Relaxed surfaces of IrTiO4 (Cmmm)

Miller indices refer to the conventional cell with roughly a = 6.4 Å, b = 6.5 Å, c = 3.1 Å. A slab's termination, or an adsorbate's site, needn't be the most stable one. Unless it was free, the lattice is the bulk crystal's, which may come from another functional.

A (010) slab (8 Ir, 32 O and 8 Ti atoms), relaxed in r2SCAN:
48
Lattice="6.1285 0 0 0 6.4245 0 0 0 26.9032" pbc="T T F"
O 1.532 0 7.324
O 4.596 0 7.324
Ir 0 0 8.492
Ir 3.064 0 8.492
O 0 2.009 8.489
O 3.064 2.009 8.489
O 0 4.415 8.489
O 3.064 4.415 8.489
Ti 1.532 3.212 8.786
Ti 4.596 3.212 8.786
O 1.532 0 9.78
O 4.596 0 9.78
O 1.532 3.212 10.586
O 4.596 3.212 10.586
Ti 1.532 0 11.77
Ti 4.596 0 11.77
O 0 1.233 11.81
O 3.064 1.233 11.81
O 0 5.192 11.81
O 3.064 5.192 11.81
Ir 0 3.212 11.903
Ir 3.064 3.212 11.903
O 1.532 3.212 13.146
O 4.596 3.212 13.146
O 1.532 0 13.757
O 4.596 0 13.757
Ir 0 0 15
Ir 3.064 0 15
O 0 1.98 15.093
O 3.064 1.98 15.093
Ti 1.532 3.212 15.134
Ti 4.596 3.212 15.134
O 0 4.445 15.093
O 3.064 4.445 15.093
O 1.532 0 16.317
O 4.596 0 16.317
O 1.532 3.212 17.123
O 4.596 3.212 17.123
Ti 1.532 0 18.117
Ti 4.596 0 18.117
O 0 1.203 18.415
O 3.064 1.203 18.415
Ir 0 3.212 18.411
Ir 3.064 3.212 18.411
O 0 5.221 18.415
O 3.064 5.221 18.415
O 1.532 3.212 19.579
O 4.596 3.212 19.579

A (130) slab (10 Ir, 40 O and 10 Ti atoms), relaxed in r2SCAN with the first 24 atoms held:
60
Lattice="6.1285 0 0 0 10.1636 0 0 0 25.4725" pbc="T T F"
Ir 0 4.072 10.806
Ir 3.064 4.072 10.806
O 0 2.2 11.433
O 3.064 2.2 11.433
O 1.532 7.745 11.656
O 4.596 7.745 11.656
Ti 1.532 1.027 11.827
Ti 4.596 1.027 11.827
O 1.532 4.472 11.997
O 4.596 4.472 11.997
O 0 10.017 12.22
O 3.064 10.017 12.22
Ir 0 8.144 12.848
Ir 3.064 8.144 12.848
O 0 6.272 13.475
O 3.064 6.272 13.475
O 1.532 1.654 13.698
O 4.596 1.654 13.698
Ti 1.532 5.099 13.869
Ti 4.596 5.099 13.869
O 1.532 8.544 14.039
O 4.596 8.544 14.039
O 0 3.925 14.262
O 3.064 3.925 14.262
O 0 4.027 7.195
O 3.064 4.027 7.195
O 1.532 9.688 7.611
O 4.596 9.688 7.611
Ti 1.532 3.167 7.804
Ti 4.596 3.167 7.804
O 0 1.8 8.033
O 3.064 1.8 8.033
Ir 0 10.149 8.679
Ir 3.064 10.149 8.679
O 0 8.204 9.315
O 3.064 8.204 9.315
O 1.532 3.681 9.577
O 4.596 3.681 9.577
O 1.532 0.362 9.911
O 4.596 0.362 9.911
Ti 1.532 7.169 9.929
Ti 4.596 7.169 9.929
O 0 5.929 10.068
O 3.064 5.929 10.068
Ir 0 2.079 14.917
Ir 3.064 2.079 14.917
O 0 0.158 15.63
O 3.064 0.158 15.63
O 1.532 5.799 15.729
O 4.596 5.799 15.729
Ti 1.532 9.138 15.743
Ti 4.596 9.138 15.743
O 1.532 2.43 16.045
O 4.596 2.43 16.045
O 0 8.042 16.441
O 3.064 8.042 16.441
Ir 0 6.153 16.97
Ir 3.064 6.153 16.97
O 1.532 6.151 18.116
O 4.596 6.151 18.116
